Relaxed crystal structures

CaPd2Ga (P63/mmc), relaxed in r2SCAN:
{"group": "P6_3/mmc", "cell": {"a": 4.342, "c": 9.443}, "sites": [["Ca", "2c", "1/3", "2/3", 0.25], ["Pd", "4f", "1/3", "2/3", 0.5674], ["Ga", "2a", 0, 0, 0]]}

CaPd2Ga (Pnma), relaxed in r2SCAN:
{"group": "Pnma", "cell": {"a": 7.404, "b": 7.051, "c": 5.673}, "sites": [["Ca", "4c", 0.0233, 0.25, 0.1348], ["Pd", "8d", 0.1733, 0.0523, 0.5991], ["Ga", "4c", 0.3793, 0.25, 0.8631]]}

CaPd2Ga (P63/mmc), relaxed in revTPSS:
{"group": "P6_3/mmc", "cell": {"a": 4.33, "c": 9.33}, "sites": [["Ca", "2c", "1/3", "2/3", 0.25], ["Pd", "4f", "1/3", "2/3", 0.5684], ["Ga", "2a", 0, 0, 0]]}

CaPd2Ga (Pnma), relaxed in revTPSS:
{"group": "Pnma", "cell": {"a": 7.354, "b": 7.053, "c": 5.607}, "sites": [["Ca", "4c", 0.0243, 0.25, 0.1328], ["Pd", "8d", 0.1742, 0.0524, 0.5985], ["Ga", "4c", 0.3811, 0.25, 0.8635]]}

Ca5Ga2Bi (I4/mcm), relaxed in r2SCAN:
{"group": "I4/mcm", "cell": {"a": 8.116, "c": 14.551}, "sites": [["Ca", "4c", 0, 0, 0], ["Ca", "16l", 0.174, 0.674, 0.1357], ["Ga", "8h", 0.3858, 0.8858, 0], ["Bi", "4a", 0, 0, 0.25]]}

Ca4Ga3Si (Pmm2), relaxed in r2SCAN:
{"group": "Pmm2", "cell": {"a": 4.169, "b": 4.434, "c": 11.057}, "sites": [["Ca", "1a", 0, 0, 0], ["Ca", "1b", 0, 0.5, 0.4974], ["Ca", "1c", 0.5, 0, 0.2778], ["Ca", "1d", 0.5, 0.5, 0.7852], ["Ga", "1a", 0, 0, 0.7051], ["Ga", "1b", 0, 0.5, 0.2057], ["Ga", "1c", 0.5, 0, 0.576], ["Si", "1d", 0.5, 0.5, 0.0718]]}
